Relaxed structures: amorphous Ta80Al12Nb8 oxide

A learned potential made each cell by melting and quenching, and DFT then relaxed it at 0 K.

A cell of the glass, with its volume free (Al4Nb2O71Ta24), relaxed in r2SCAN+rVV10:
101
Lattice="11.0534 0 0 0 11.0534 0 0 0 11.0534" pbc="T T T"
O 4.701 0.171 0.019
O 2.083 6.389 0.126
O 0.196 8.917 0.06
O 6.124 6.483 0.347
O 2.382 2.278 0.51
O 7.115 10.378 0.502
Nb 4.166 3.059 0.689
O 3.24 9.259 0.855
O 8.595 1.918 1.088
O 0.557 0.443 1.4
O 9.197 4.451 1.514
O 3.756 4.663 1.459
O 8.529 7.045 1.467
Ta 5.902 0.224 1.617
O 0.24 6.085 1.717
O 5.288 2.076 1.766
Al 5.631 6.595 1.995
Ta 2.312 5.891 2.102
Ta 1.31 1.978 2.153
O 3.961 7.093 2.179
O 1.357 4.043 2.297
O 1.702 7.766 2.61
O 6.497 7.954 2.735
O 4.804 10.256 2.724
O 10.61 2.575 2.765
Ta 10.515 4.643 2.766
Ta 3.356 8.942 2.768
O 5.983 5.142 2.903
O 7.121 0.836 2.998
O 10.027 8.591 2.977
Ta 8.682 1.895 3.107
Ta 8.253 7.637 3.294
O 2.622 1.708 3.444
O 1.933 10.003 3.536
O 9.519 6.105 3.695
O 8.514 3.554 3.945
O 2.502 5.638 3.987
Ta 0.515 8.76 4.007
O 9.509 0.702 4.249
O 5.048 3.005 4.557
O 3.703 8.159 4.596
Ta 5.911 4.645 4.686
O 7.406 6.398 4.718
O 8.282 8.923 4.75
Al 3.581 2.126 4.94
O 10.921 4.708 4.854
O 1.143 7.486 5.265
O 0.303 2.177 5.367
O 10.801 9.789 5.386
Ta 8.981 5.306 5.481
O 4.595 5.613 5.502
Ta 2.939 6.745 5.558
O 2.565 3.236 5.819
Ta 10.575 0.577 5.913
O 7.343 4.332 6.034
O 6.456 9.972 6.124
O 3.997 0.911 6.241
O 6.957 1.696 6.263
Ta 0.892 3.81 6.284
Ta 7.799 8.303 6.442
O 9.118 6.815 6.587
O 9.6 3.973 6.812
O 1.212 0.241 6.903
O 6.098 7.604 6.88
Nb 5.896 0.322 7.014
O 9.313 1.113 7.113
O 1.839 5.445 7.069
Ta 8.121 2.789 7.385
O 3.555 7.218 7.372
Ta 2.783 0.359 7.877
O 8.375 9.301 7.862
O 0.576 3.055 7.997
O 6.633 3.445 8.239
O 4.463 10.455 8.186
O 6.903 0.296 8.647
Ta 5.32 7.311 8.571
O 2.958 1.905 8.836
O 4.568 5.512 8.945
Ta 2.554 6.093 8.899
O 6.904 6.259 8.985
O 0.913 7.057 9.095
O 8.895 2.607 9.197
O 2.375 10.179 9.347
Al 6.109 4.598 9.423
O 2.244 4.382 9.613
O 5.828 8.898 9.615
Ta 1.265 2.641 9.682
O 3.656 7.741 9.672
Ta 7.858 10.018 9.75
O 0.67 0.885 9.828
O 8.341 8.222 10.16
Ta 3.975 9.646 10.195
O 5.14 3.389 10.315
O 9.438 10.765 10.258
O 9.859 5.95 10.412
O 7.587 4.477 10.572
Ta 7.967 6.51 10.82
Ta 9.071 3.271 10.936
Ta 0.277 7.078 10.897
Al 0.033 10.686 10.915
O 10.995 3.279 10.957

A cell of the glass, with its volume free (Al3Nb3O72Ta24), relaxed in r2SCAN+rVV10:
102
Lattice="11.1227 0 0 0 11.1227 0 0 0 11.1227" pbc="T T T"
Ta 8.997 3.45 0.02
O 1.802 1.07 0.125
Ta 11.064 0.495 0.343
O 9.634 1.647 0.439
O 2.476 3.791 0.366
Ta 5.408 3.975 0.444
O 8.732 5.571 0.376
Ta 7.167 6.784 0.494
O 8.865 8.053 0.531
O 7.047 3.267 0.735
O 4.254 2.335 0.891
Ta 10.372 6.879 0.976
O 0.592 5.354 1.105
O 5.574 5.855 1.308
O 6.578 8.389 1.51
O 0.226 8.293 1.649
O 9.601 3.662 1.858
O 0.003 10.786 2.025
O 0.921 2.606 2.179
Ta 2.834 3.07 2.273
O 4.593 4.12 2.383
O 7.576 6.259 2.673
Ta 0.029 4.181 2.79
O 10.171 6.072 2.779
O 4.967 10.357 2.886
Ta 6.195 9.035 3.234
O 2.226 10.118 3.171
O 2.03 4.574 3.29
Nb 5.632 5.519 3.33
Ta 0.598 9.327 3.278
O 3.263 1.648 3.36
O 5.155 7.4 3.468
O 1.685 7.482 3.529
O 7.792 10.304 3.475
Al 3.577 11.083 3.641
O 8.596 1.871 4.104
Ta 8.807 6.799 4.051
O 6.822 4.223 4.181
O 10.165 8.173 4.212
O 10.385 3.784 4.457
O 4.257 5.37 4.609
O 7.409 7.931 4.612
O 10.499 10.582 4.604
Ta 2.654 6.447 4.697
Ta 8.688 0.114 4.788
Ta 8.461 3.597 4.955
O 5.933 9.644 5.333
O 8.808 5.532 5.357
O 1.138 9.119 5.428
O 3.774 10.74 5.368
O 3.356 7.855 5.721
O 1.513 5.512 5.876
O 7.281 0.605 6.114
O 4.962 1.882 6.123
O 8.639 9.568 6.107
Ta 10.465 8.964 6.165
Al 7.063 8.724 6.376
Ta 5.415 0.002 6.476
Ta 2.688 9.499 6.639
O 9.645 1.03 6.731
O 8.158 3.071 6.665
O 10.45 7.169 6.736
O 0.724 2.615 6.825
O 1.811 0.088 6.921
O 3.447 4.075 7.071
O 7.061 7.156 7.083
Nb 1.6 4.148 7.265
Ta 0.234 0.807 7.59
O 10.905 9.996 7.622
Ta 4.818 2.896 7.726
O 6.076 4.352 7.698
O 6.413 9.745 7.82
O 4.13 10.357 7.787
Ta 8.058 1.47 7.97
O 2.339 8.436 8.132
O 6.118 1.246 8.251
O 3.41 1.765 8.434
O 0.533 5.353 8.353
O 4.686 6.664 8.436
Ta 6.436 6.074 8.454
Ta 10.045 6.531 8.504
O 8.558 5.529 8.596
O 9.288 8.254 8.784
O 8.575 11.01 8.857
O 1.906 3.518 9.199
Al 3.381 7.513 9.229
O 0.126 1.026 9.386
O 8.342 2.636 9.412
Ta 5.262 10.172 9.521
O 4.736 3.37 9.807
O 7.061 7.656 9.907
Ta 8.53 9.455 10.033
O 2.513 6.295 10.122
O 4.287 8.744 10.112
O 4.317 0.43 10.321
Nb 3.157 2.042 10.306
O 10.572 3.995 10.346
O 6.361 5.329 10.344
O 10.973 6.705 10.259
Ta 1.248 4.955 10.389
O 6.852 10.198 10.588
O 10.163 10.102 10.75

A cell of the glass, with its volume free (Al4Nb2O71Ta24), relaxed in r2SCAN+rVV10:
101
Lattice="11.3253 0 0 0 11.3253 0 0 0 11.3253" pbc="T T T"
O 1.834 6.777 0.13
O 7.349 6.949 0.162
O 6.041 4.67 0.292
Ta 2.228 1.037 0.474
O 0.443 1.241 0.51
O 8.95 0.286 0.582
Ta 4.161 4.118 0.777
Ta 7.814 5.207 0.86
Ta 5.617 7.199 0.933
Ta 10.559 10.887 1.097
Ta 7.07 11.243 1.209
O 6.923 1.768 1.442
Al 10.294 7.609 1.442
O 2.358 4.492 1.484
O 4.145 6.019 1.471
O 2.497 10.773 1.477
O 5.102 11.191 1.452
O 9.899 9.248 1.708
O 9.292 6.201 1.818
O 5.508 8.761 1.889
Ta 2.145 6.555 2.115
O 2.417 2.038 2.157
O 4.966 3.264 2.217
O 0.391 7.151 2.346
O 8.183 4.021 2.395
O 2.993 8.217 2.442
Ta 3.997 9.904 2.36
O 6.564 6.207 2.461
O 0.021 4.289 2.698
O 7.534 10.339 2.743
O 10.901 0.144 2.935
Ta 6.656 2.734 3.142
Ta 1.809 3.466 3.204
Ta 9.75 4.989 3.398
O 2.161 5.526 3.735
O 8.258 1.676 3.787
O 4.355 10.156 4.144
Al 7.651 9.346 4.164
O 0.611 2.404 4.343
O 6.568 4.219 4.336
Ta 6.478 6.108 4.439
O 8.523 6.314 4.366
O 5.894 1.655 4.531
O 3.233 3.438 4.467
O 9.262 8.831 4.544
O 9.53 3.591 4.642
O 6.335 8.206 4.581
Ta 11.082 0.667 4.745
O 4.598 6.029 4.844
O 10.849 5.754 4.918
O 1.029 10.981 5.341
Ta 7.507 0.985 5.357
O 6.947 10.475 5.379
Nb 9.962 7.436 5.546
Ta 3.167 5.009 5.629
O 9.417 0.152 5.788
Ta 5.159 9.415 5.834
Ta 10.976 3.759 5.915
O 1.408 4.202 6.086
O 0.266 8.226 6.214
O 6.826 6.096 6.319
O 2.231 6.54 6.294
O 3.585 8.599 6.355
O 10.839 1.959 6.588
O 4.63 11.016 6.752
O 7.87 1.885 6.917
O 8.983 7.332 7.038
Ta 1.883 8.127 7.221
O 3.755 4.345 7.341
O 10.079 4.534 7.33
O 6.239 8.804 7.388
Ta 9.565 0.929 7.758
Ta 7.175 6.771 8.012
O 2.189 10.054 7.975
O 8.123 11.013 8.389
Ta 3.7 11.21 8.419
O 4.063 1.725 8.503
O 10.919 11.246 8.48
O 5.462 6.439 8.595
O 1.533 3.172 8.849
O 8.066 5.284 8.807
O 2.505 7.075 8.803
O 0.535 8.506 8.852
O 9.581 2.419 8.993
Ta 3.251 3.4 8.954
Ta 6.937 9.775 9.088
Ta 9.636 4.302 9.196
O 7.822 8.176 9.263
Al 0.838 10.315 9.34
O 5.007 10.3 9.307
O 11.234 5.315 9.537
Al 4.018 6.561 9.537
O 2.325 0.141 9.98
Nb 0.632 6.979 10.065
O 3.746 4.91 10.177
O 4.612 7.66 10.754
O 6.978 10.194 10.934
O 3.422 2.562 11.043
O 9.014 4.344 11.035
O 10.52 7.436 11.049
O 0.196 10.122 10.985

A cell of the glass, with its volume free (Al3Nb3O72Ta24), relaxed in r2SCAN+rVV10:
102
Lattice="11.252 0 0 0 11.252 0 0 0 11.252" pbc="T T T"
O 8.415 7.136 0.093
Ta 5.04 9.277 0.104
Ta 2.255 4.408 0.236
O 0.133 4.638 0.309
O 10.499 2.038 0.531
O 6.671 4.208 0.472
O 3.145 9.494 0.543
O 2.131 6.32 0.7
Ta 8.159 5.306 0.796
O 4.016 3.881 0.876
O 1.931 0.929 1.163
Ta 10.112 7.876 1.22
Ta 5.534 2.846 1.293
O 0.625 8.692 1.308
Ta 2.373 8.005 1.45
Ta 7.662 10.713 1.411
O 7.479 1.486 1.517
O 4.478 7.577 1.475
O 8.902 9.216 1.627
O 5.717 10.305 1.692
O 9.111 3.961 1.813
O 9.859 6.161 1.927
O 4.401 1.491 2.102
O 1.766 3.944 2.055
Ta 9.386 2.03 2.171
Ta 11.221 4.52 2.29
O 6.995 6.133 2.279
O 9.754 0.16 2.422
Ta 2.832 0.757 2.86
Nb 5.43 6.83 2.941
O 10.893 2.844 3.117
O 6.048 3.363 3.063
O 1.157 10.845 3.195
O 2.339 7.95 3.3
O 0.665 5.86 3.427
O 10.606 8.337 3.359
O 7.51 10.607 3.376
O 5.844 8.404 3.708
Ta 10.762 10.293 3.654
O 3.835 10.596 3.662
O 8.475 2.321 3.852
O 2.333 1.984 4.109
Ta 5.735 10.401 4.05
O 4.472 5.783 4.155
Ta 0.805 7.457 4.514
O 5.788 1.064 4.627
Ta 6.847 2.578 4.669
O 10.423 0.099 5.182
O 0.498 9.318 5.267
Al 1.751 2.795 5.552
O 6.227 4.17 5.65
Al 4.555 4.806 5.591
O 0.355 3.878 5.729
O 10.907 6.58 5.681
O 5.912 9.834 5.78
O 2.234 7.379 5.878
O 3.18 3.758 6.026
O 7.856 2.176 6.335
O 6.68 6.882 6.29
Ta 0.589 10.945 6.485
O 1.226 1.425 6.56
O 8.958 5.004 6.816
Al 6.109 8.456 6.825
O 2.41 10.226 6.752
Ta 10.976 5.123 6.947
O 4.662 5.389 7.316
Ta 7.202 5.35 7.303
Ta 2.743 8.48 7.287
O 1.597 5.311 7.613
O 4.512 8.26 7.551
O 10.987 10.268 7.992
O 8.445 0.153 8.104
O 5.815 1.016 8.107
Ta 7.493 1.929 8.111
Ta 3.217 4.469 8.101
O 10.627 6.95 8.128
O 7.073 8.956 8.171
O 6.797 3.706 8.296
O 10.829 4.027 8.549
O 3.645 2.667 8.554
O 1.71 8.349 8.848
O 7.493 6.378 8.861
Nb 11.013 8.333 9.168
O 11.058 1.456 9.338
Ta 4.439 1.094 9.393
Nb 9.632 0.068 9.522
O 2.584 0.466 9.597
O 8.798 2.191 9.551
O 9.254 9.152 9.581
Ta 7.466 8.114 9.741
O 3.164 5.064 9.867
O 4.804 10.501 9.974
Ta 10.429 3.314 10.204
O 5.613 7.796 10.314
O 1.447 2.917 10.494
O 9.05 4.596 10.53
O 0.112 10.531 10.547
Ta 1.156 0.847 10.702
O 5.326 1.835 10.808
O 10.912 7.408 10.754
O 8.759 0.056 11.118
O 7.054 9.561 11.13

A cell of the glass, with its volume free (Al4Nb2O71Ta24), relaxed in r2SCAN+rVV10:
101
Lattice="11.4653 0 0 0 11.4653 0 0 0 11.4653" pbc="T T T"
Ta 7.737 5.608 0.111
O 8.189 7.526 0.215
O 2.077 6.139 0.359
O 10.034 10.094 0.378
Ta 3.205 0.953 0.536
Al 3.965 6.22 0.583
O 3.955 7.991 0.587
O 7.202 10.172 0.57
O 4.602 2.3 0.675
Nb 0.029 5.622 0.701
O 7.674 3.86 0.827
O 1.248 8.885 0.948
O 5.787 5.924 0.964
O 11.197 1.037 1.236
O 9.575 5.636 1.196
Ta 3.033 9.472 1.235
O 4.559 11.019 1.237
Ta 6.381 2.546 1.281
O 2.038 11.282 1.649
O 0.928 4.364 1.707
Ta 10.977 9.114 1.798
Al 6.229 10.89 1.814
O 2.316 2.066 1.932
O 3.8 5.106 2.048
O 6.946 1.01 2.082
O 11.292 7.13 2.183
O 9.334 8.481 2.662
O 5.97 3.637 2.788
Ta 2.47 3.863 2.761
Ta 0.852 0.91 2.927
Ta 5.747 5.559 2.931
O 7.614 5.956 2.863
O 0.047 10.394 2.944
Ta 9.453 6.594 3.028
O 3.365 9.201 3.039
O 5.248 7.394 3.311
O 6.022 10.171 3.4
O 0.841 2.799 3.73
O 10.489 5.084 3.675
O 1.968 5.191 4.055
O 3.514 3.021 4.158
Ta 4.919 8.983 4.239
O 2.085 0.29 4.26
O 10.815 0.851 4.352
O 4.963 5.318 4.734
Ta 0.337 4.549 4.924
O 9.224 6.958 4.935
O 3.541 9.655 5.514
Ta 3.858 4.134 5.662
O 5.995 8.561 5.796
O 0.057 6.122 5.919
O 10.644 3.321 5.96
Ta 2.705 11.25 5.982
Ta 10.907 1.474 6.062
O 1.862 3.902 6.176
O 4.164 0.748 6.446
O 5.095 3.036 6.45
O 1.129 1.016 6.613
Ta 9.915 7.005 6.668
O 10.502 8.824 6.884
O 9.863 0.419 7.252
O 7.826 9.901 7.331
O 8.189 7.289 7.399
O 3.63 4.899 7.561
Ta 6.511 8.307 7.602
O 5.653 6.613 7.756
O 2.221 10.614 7.795
Al 1.966 4.026 7.932
Ta 9.505 10.09 7.942
Ta 4.794 1.829 8.034
O 10.199 5.542 7.97
O 6.643 1.193 8.108
O 4.881 9.283 8.218
O 2.828 2.435 8.291
O 8.805 2.996 8.429
O 0.39 3.06 8.558
O 1.459 5.5 8.771
Ta 5.054 5.276 8.941
Al 1.398 1.678 9.119
O 5.268 3.378 9.075
Ta 3.446 10.066 9.083
O 4.3 0.386 9.19
Ta 10.181 4.133 9.169
Nb 7.954 1.575 9.399
O 2.46 8.401 9.366
O 6.966 8.728 9.536
O 9.665 9.006 9.461
O 0.256 0.378 9.682
O 8.814 11.291 9.749
Ta 1.784 6.791 10.031
O 6.515 5.563 10.081
O 8.899 5.067 10.208
O 3.829 5.93 10.221
O 9.673 2.081 10.594
O 2.179 1.724 10.694
O 0.044 7.021 10.687
O 6.924 1.864 10.842
O 11.248 4.377 10.796
Ta 8.199 9.165 10.829
O 2.979 10.553 10.918
Ta 10.491 0.487 11.06

A cell of the glass, with its volume free (Al4Nb2O71Ta24), relaxed in r2SCAN+rVV10:
101
Lattice="10.9507 0 0 0 10.9507 0 0 0 10.9507" pbc="T T T"
O 8.114 0.656 0.064
Ta 5.105 0.018 0.273
O 7.383 6.953 0.511
O 4.207 7.296 0.486
O 8.844 9.31 0.58
O 6.083 9.468 0.585
O 3.387 10.496 0.711
O 0.379 3.426 0.864
Al 2.585 6.715 0.892
O 2.663 4.983 1.145
O 5.621 4.949 1.198
O 9.1 5.012 1.419
Ta 5.634 3.136 1.528
O 7.576 2.912 1.692
Nb 7.513 8.492 1.701
O 0.864 10.276 1.697
O 5.758 1.002 1.917
Ta 8.244 1.037 1.927
Ta 1.789 3.75 2.188
O 1.822 7.447 2.28
O 9.985 0.942 2.433
O 1.633 1.854 2.494
O 3.974 3.057 2.494
O 7.509 10.344 2.709
O 6.127 8.057 2.856
O 8.828 7.844 2.99
O 0.333 4.727 3.104
Ta 0.85 0.364 3.322
Ta 9.23 4.624 3.286
Al 6.098 0.336 3.62
O 3.963 7.082 3.662
O 7.412 1.531 3.843
O 2.242 9.937 3.764
O 7.575 4.974 3.987
Ta 2.165 7.9 4.042
O 9.472 2.99 4.1
O 2.347 4.088 4.094
O 5.207 9.934 4.334
O 4.704 1.254 4.425
O 0.158 8.403 4.462
Ta 3.902 3.013 4.59
Ta 5.286 7.984 4.605
Ta 9.46 7.691 4.743
O 2.173 1.188 4.836
O 5.303 4.182 4.787
Al 0.897 5.007 4.839
O 9.951 5.832 4.793
O 10.727 0.159 4.925
O 7.062 7.134 4.965
O 1.691 6.499 5.141
Ta 3.438 10.724 5.264
Ta 8.323 2.11 5.524
O 3.493 8.691 5.468
Ta 6.684 5.34 5.792
O 5.049 6.57 6.103
O 7.234 0.674 6.22
O 7.641 3.656 6.215
O 3.336 2.936 6.335
O 0.76 4.039 6.278
O 8.875 8.509 6.344
O 9.775 1.856 6.634
O 1.868 10.268 6.618
O 4.426 0.096 6.846
Ta 0.24 0.516 6.824
O 6.249 9.08 6.95
O 7.745 6.238 7.204
O 5.602 4.651 7.45
Ta 2.012 3.615 7.596
O 2.798 5.393 7.562
Ta 6.142 0.038 7.683
Ta 7.636 8.053 7.799
Ta 4.344 6.353 7.914
O 0.823 7.885 7.915
Al 2.215 9.032 7.863
O 1.076 1.827 8.007
O 10.255 10.498 8.022
O 3.592 8.006 8.096
O 6.299 1.97 8.229
O 7.656 10.187 8.721
O 3.636 2.993 8.751
Ta 5.388 3.417 8.934
O 6.086 7.232 8.998
O 9.043 8.275 9.117
O 1.094 4.075 9.252
O 2.205 10.007 9.299
O 5.161 10.927 9.381
Nb 0.035 7.482 9.502
O 4.492 5.309 9.63
O 9.805 5.887 9.647
O 6.945 4.6 9.938
Ta 9.218 10.259 9.931
O 9.435 3.099 9.973
Ta 0.42 2.577 10.148
O 10.654 0.672 10.322
O 0.033 9.215 10.331
O 1.458 6.946 10.511
Ta 8.727 4.697 10.551
O 1.967 1.582 10.707
O 5.283 2.42 10.803
Ta 5.661 6.39 10.775
Ta 1.523 10.671 10.882
